Relaxed surfaces of B12C2Tm (Imma)

Miller indices refer to the conventional cell with roughly a = 5.7 Å, b = 9.9 Å, c = 8.1 Å. A slab's termination, or an adsorbate's site, needn't be the most stable one. Unless it was free, the lattice is the bulk crystal's, which may come from another functional.

A (010) slab (72 B, 12 C and 6 Tm atoms), relaxed in r2SCAN:
90
Lattice="5.5967 0 0 0 8.0032 0 0 0 30.2675" pbc="T T F"
Tm 0 2.917 7.687
B 0 0.279 8.402
B 2.798 3.739 8.362
C 0 4.994 8.722
C 2.798 6.957 8.882
B 0 6.555 9.107
B 2.798 5.405 9.152
B 1.446 7.624 9.244
B 4.15 7.624 9.244
B 1.351 4.39 9.297
B 4.246 4.39 9.297
B 0.899 1.293 9.534
B 4.698 1.293 9.534
B 1.902 2.713 9.519
B 3.695 2.713 9.519
B 1.888 5.262 10.743
B 3.709 5.262 10.743
B 0.907 6.738 10.715
B 4.689 6.738 10.715
B 1.448 0.442 10.984
B 4.149 0.442 10.984
B 1.358 3.563 11.004
B 4.238 3.563 11.004
B 0 1.43 11.103
B 2.798 2.569 11.096
C 2.798 1.074 11.755
C 0 2.921 11.766
B 2.798 4.196 11.819
B 0 7.805 11.795
Tm 0 5.11 12.584
Tm 2.798 6.894 12.601
C 2.798 1.078 13.528
C 0 2.925 13.531
B 2.798 4.216 13.469
B 0 7.788 13.456
B 0 1.427 14.182
B 2.798 2.577 14.18
B 1.46 0.428 14.289
B 4.137 0.428 14.289
B 1.337 3.574 14.291
B 4.26 3.574 14.291
B 1.883 5.278 14.531
B 3.714 5.278 14.531
B 0.915 6.728 14.529
B 4.681 6.728 14.529
B 0.915 1.275 15.738
B 4.681 1.275 15.738
B 1.883 2.725 15.736
B 3.714 2.725 15.736
B 1.337 4.429 15.976
B 4.26 4.429 15.976
B 1.46 7.575 15.979
B 4.137 7.575 15.979
B 2.798 5.426 16.087
B 0 6.576 16.085
C 0 5.078 16.736
C 2.798 6.925 16.739
B 0 0.216 16.811
B 2.798 3.787 16.799
Tm 2.798 1.109 17.667
Tm 0 2.893 17.684
B 2.798 3.807 18.448
B 0 0.198 18.473
C 0 5.083 18.502
C 2.798 6.929 18.513
B 2.798 5.435 19.171
B 0 6.574 19.165
B 1.358 4.44 19.263
B 4.238 4.44 19.263
B 1.448 7.562 19.283
B 4.149 7.562 19.283
B 1.888 2.741 19.525
B 3.709 2.741 19.525
B 0.907 1.265 19.553
B 4.689 1.265 19.553
B 1.902 5.29 20.749
B 3.695 5.29 20.749
B 0.899 6.71 20.734
B 4.698 6.71 20.734
B 1.446 0.379 21.023
B 4.15 0.379 21.023
B 1.351 3.613 20.971
B 4.246 3.613 20.971
B 2.798 2.598 21.116
B 0 1.448 21.16
C 2.798 1.046 21.386
C 0 3.009 21.546
B 2.798 4.264 21.906
B 0 7.724 21.865
Tm 0 5.086 22.581

A (010) slab (72 B, 12 C and 6 Tm atoms), relaxed in r2SCAN with the first 30 atoms held:
90
Lattice="5.5967 0 0 0 8.0032 0 0 0 29.4421" pbc="T T F"
Tm 2.798 1.16 12.639
Tm 0 2.841 12.639
B 0 0.227 13.465
B 2.798 3.775 13.465
C 0 5.082 13.516
C 2.798 6.923 13.516
B 2.798 5.417 14.167
B 0 6.588 14.167
B 1.337 4.431 14.284
B 4.259 4.431 14.284
B 1.461 7.574 14.284
B 4.136 7.574 14.284
B 0.918 1.279 14.539
B 4.679 1.279 14.539
B 1.881 2.723 14.539
B 3.716 2.723 14.539
B 1.881 5.28 15.729
B 3.716 5.28 15.729
B 0.918 6.724 15.729
B 4.679 6.724 15.729
B 1.461 0.429 15.984
B 4.136 0.429 15.984
B 1.337 3.572 15.984
B 4.259 3.572 15.984
B 0 1.415 16.1
B 2.798 2.586 16.1
C 2.798 1.08 16.751
C 0 2.921 16.751
B 2.798 4.228 16.803
B 0 7.776 16.803
Tm 0 4.943 7.698
Tm 2.798 7.062 7.698
B 2.798 4.286 8.355
B 0 7.719 8.355
C 2.798 1.041 8.662
C 0 2.961 8.662
B 0 1.435 9.124
B 2.798 2.567 9.124
B 1.45 0.421 9.291
B 4.146 0.421 9.291
B 1.348 3.58 9.291
B 4.249 3.58 9.291
B 1.898 5.278 9.531
B 3.699 5.278 9.531
B 0.9 6.726 9.531
B 4.696 6.726 9.531
B 0.911 1.266 10.741
B 4.686 1.266 10.741
B 1.888 2.735 10.741
B 3.709 2.735 10.741
B 1.353 4.436 11.008
B 4.244 4.436 11.008
B 1.446 7.569 11.008
B 4.151 7.569 11.008
B 2.798 5.428 11.121
B 0 6.577 11.121
B 0 0.208 11.819
B 2.798 3.794 11.819
C 0 5.073 11.763
C 2.798 6.931 11.763
Tm 0 5.111 17.664
Tm 2.798 6.894 17.664
C 2.798 1.079 18.505
C 0 2.923 18.505
B 2.798 4.198 18.466
B 0 7.807 18.466
B 0 1.433 19.172
B 2.798 2.568 19.172
B 1.454 0.44 19.269
B 4.143 0.44 19.269
B 1.345 3.562 19.269
B 4.252 3.562 19.269
B 1.886 5.267 19.516
B 3.71 5.267 19.516
B 0.912 6.738 19.516
B 4.685 6.738 19.516
B 0.913 1.31 20.741
B 4.683 1.31 20.741
B 1.885 2.692 20.741
B 3.712 2.692 20.741
B 1.311 4.382 20.985
B 4.286 4.382 20.985
B 1.487 7.623 20.985
B 4.109 7.623 20.985
B 2.798 5.447 21.097
B 0 6.558 21.097
C 0 5.045 21.434
C 2.798 6.96 21.434
B 0 0.192 21.617
B 2.798 3.809 21.617

A (101) slab (72 B, 12 C and 6 Tm atoms), relaxed in r2SCAN:
90
Lattice="6.9811 0 0 -0.1502 6.9795 0 0 0 27.8213" pbc="T T F"
Tm 3.526 0.037 7.416
B 6.143 0.048 7.837
B 3.482 2.653 7.837
B 3.283 4.362 7.865
B 0.725 6.866 7.865
C 0.418 3.01 8.011
C 6.416 3.973 8.011
B 0.137 1.462 8.341
B 4.874 3.658 8.341
B 1.932 3.343 8.422
B 6.717 5.493 8.422
B 5.634 1.01 9.237
B 4.454 2.165 9.237
B 1.487 0.731 9.287
B 2.725 1.967 9.308
B 4.115 4.992 9.287
B 5.323 6.256 9.308
B 2.379 4.797 9.382
B 1.179 5.972 9.382
B 0.122 1.508 10.148
B 4.92 3.644 10.148
B 1.979 3.264 10.255
B 6.636 5.539 10.255
B 6.05 0.227 10.761
B 3.662 2.564 10.761
B 3.353 4.286 10.789
B 0.647 6.934 10.789
Tm 3.324 6.963 10.823
C 0.531 2.849 11.001
C 6.252 4.081 11.001
C 5.317 0.605 12.24
C 4.056 1.839 12.24
Tm 1.161 4.752 12.254
B 1.245 0.408 12.419
B 3.796 4.743 12.419
B 0.911 2.136 12.464
B 5.531 4.447 12.464
B 2.613 1.44 12.962
B 4.799 6.133 12.962
B 6.65 1.04 13.094
B 4.462 3.181 13.094
B 3.265 5.72 13.796
B 2.083 6.877 13.796
B 1.849 2.735 13.896
B 3.065 3.978 13.925
B 6.11 5.397 13.896
B 0.345 6.64 13.925
B 0.111 2.497 14.026
B 5.91 3.654 14.026
B 2.675 1.355 14.727
B 4.713 6.193 14.727
B 6.712 0.955 14.86
B 4.376 3.241 14.86
B 1.433 0.259 15.357
B 1.099 1.987 15.402
B 5.378 4.631 15.402
B 3.644 4.928 15.357
C 5.269 0.556 15.582
C 4.008 1.79 15.582
Tm 1.033 4.622 15.567
C 2.922 5.293 16.821
C 1.663 6.525 16.821
B 1.547 2.44 17.032
Tm 5.851 2.412 16.998
B 5.822 5.089 17.032
B 3.275 2.168 17.06
B 5.513 6.81 17.06
B 2.539 3.835 17.566
B 0.214 6.11 17.566
B 2.222 0.887 17.674
B 4.255 5.731 17.674
B 1.015 3.403 18.439
B 6.796 4.577 18.439
B 6.601 0.428 18.514
B 0.857 1.664 18.534
B 3.852 3.118 18.514
B 5.06 4.383 18.534
B 4.871 0.23 18.585
B 3.691 1.385 18.585
B 2.458 3.882 19.399
B 0.262 6.031 19.399
B 2.207 0.933 19.481
B 4.301 5.716 19.481
C 2.759 5.402 19.811
C 1.775 6.364 19.811
B 3.182 2.347 19.984
B 1.469 2.508 19.956
B 5.892 5.013 19.956
B 5.693 6.721 19.984
Tm 5.799 2.358 20.405

A (011) slab (48 B, 8 C and 4 Tm atoms), relaxed in r2SCAN:
60
Lattice="5.5967 0 0 2.7984 6.3957 0 0 0 26.5359" pbc="T T F"
Tm 2.798 3.741 7.667
B 3.613 6.21 7.722
B 7.581 6.21 7.722
B 5.597 2.508 7.902
B 1.416 1.528 7.964
B 4.181 1.528 7.964
B 4.699 5.35 8.74
B 6.494 5.35 8.74
B 5.597 0.931 8.775
C 2.798 1.707 8.901
B 5.597 3.839 8.902
B 2.798 0.248 9.624
B 4.153 4.096 9.934
B 7.041 4.096 9.934
C 2.798 3.113 9.973
B 4.142 5.925 10.34
B 7.052 5.925 10.34
C 5.597 0.537 10.36
B 5.597 3.371 10.648
B 5.597 6.179 11.349
C 5.597 1.92 11.438
B 2.798 2.663 11.541
B 4.69 4.671 11.516
B 6.503 4.671 11.516
B 2.798 1.079 12.383
B 1.341 2.113 12.408
B 4.255 2.113 12.408
Tm 2.798 6.238 12.557
B 1.885 3.765 12.65
B 3.711 3.765 12.65
B 1.885 1.242 13.886
B 3.711 1.242 13.886
Tm 5.597 5.165 13.979
B 1.341 2.894 14.128
B 4.255 2.894 14.128
B 2.798 3.929 14.153
B 0.907 0.336 15.02
B 4.69 0.336 15.02
B 2.798 2.344 14.995
C 5.597 3.087 15.097
B 2.798 5.224 15.187
B 5.597 1.636 15.888
C 5.597 4.471 16.176
B 4.254 5.478 16.196
B 6.94 5.478 16.196
B 1.444 0.911 16.602
B 4.153 0.911 16.602
C 2.798 1.895 16.563
B 2.798 4.759 16.912
B 5.597 1.169 17.634
C 2.798 3.3 17.635
B 5.597 4.077 17.761
B 3.696 6.053 17.796
B 7.498 6.053 17.796
B 5.597 2.5 18.634
B 4.181 3.479 18.572
B 7.012 3.479 18.572
B 4.782 5.193 18.813
B 6.411 5.193 18.813
Tm 2.798 1.267 18.869

A (110) slab (72 B, 12 C and 6 Tm atoms), relaxed in r2SCAN:
90
Lattice="6.9811 0 0 -2.3936 6.5579 0 0 0 28.9984" pbc="T T F"
B 4.911 3.181 7.759
B 3.283 4.08 7.771
Tm 1.197 5.418 7.993
B 0.252 0.229 8.083
B 4.385 1.481 8.051
B 2.04 3.033 8.072
B 2.748 1.428 8.246
C -0.805 3.919 8.217
B 3.794 5.511 8.522
B 5.668 0.654 8.727
C 0.495 3.181 8.831
B -1.427 5.326 8.788
B 3.664 2.835 8.901
B 1.553 0.483 9.095
B 0.152 1.616 9.128
B 4.454 4.9 10.125
B 3.071 6.051 10.101
B 6.032 1.174 10.447
B 0.921 3.727 10.35
C 4.077 3.354 10.464
B -1.077 5.893 10.466
B 0.794 0.999 10.714
Tm 3.466 1.081 10.674
B 1.845 5.14 10.945
B 2.615 3.576 11.211
C 5.326 2.469 11.28
B 0.106 5.063 11.252
B 4.373 6.199 11.304
B 1.236 2.458 11.551
B -0.323 3.37 11.585
B 2.67 4.75 12.533
B 1.12 5.661 12.556
B 4.967 1.929 12.805
B 2.24 3.057 12.881
B -0.256 4.544 12.914
C 3.997 5.654 12.855
B 0.503 2.972 13.149
Tm 1.321 0.464 13.249
B 3.948 0.566 13.397
B 5.68 0.386 13.645
B 3.422 2.225 13.681
C -1.718 4.77 13.708
B 1.438 4.398 13.751
B -0.714 2.058 13.997
B 4.871 3.21 14.025
B 3.208 1.081 15.001
B 2.211 6.487 14.974
B -1.337 5.298 15.247
B 6.053 0.914 15.317
C 1.819 4.927 15.291
B 3.795 2.753 15.353
B 5.528 2.573 15.601
Tm 1.174 2.675 15.749
B 1.991 0.167 15.85
B 0.254 0.082 16.118
C 3.085 4.043 16.143
B 0.357 5.152 16.085
B 4.509 1.209 16.193
B -1.019 4.035 16.442
B 4.411 4.947 16.466
B 1.258 0.68 17.447
B 0.424 6.326 17.414
C 4.149 0.67 17.719
B 2.709 3.498 17.694
B -0.006 4.633 17.746
B 4.466 6.12 17.787
B 5.237 4.556 18.053
B 1.7 2.14 18.285
Tm 6.009 2.058 18.324
B 1.178 3.803 18.532
C 3.004 6.343 18.534
B 3.443 1.965 18.552
B -0.82 5.97 18.648
B 4.011 3.646 18.897
B 2.628 4.797 18.873
B 2.342 1.523 19.87
B 0.941 2.656 19.903
B 5.811 0.304 20.098
B 1.527 4.371 20.211
C -0.395 6.515 20.168
B 3.807 2.485 20.271
B 3.288 4.185 20.477
B -0.254 1.711 20.752
C 0.905 5.778 20.781
B 0.454 0.105 20.926
B 5.091 1.657 20.948
B 2.243 2.91 20.915
Tm -1.097 4.278 21.005
B 3.798 5.616 21.227
B 2.171 6.515 21.239
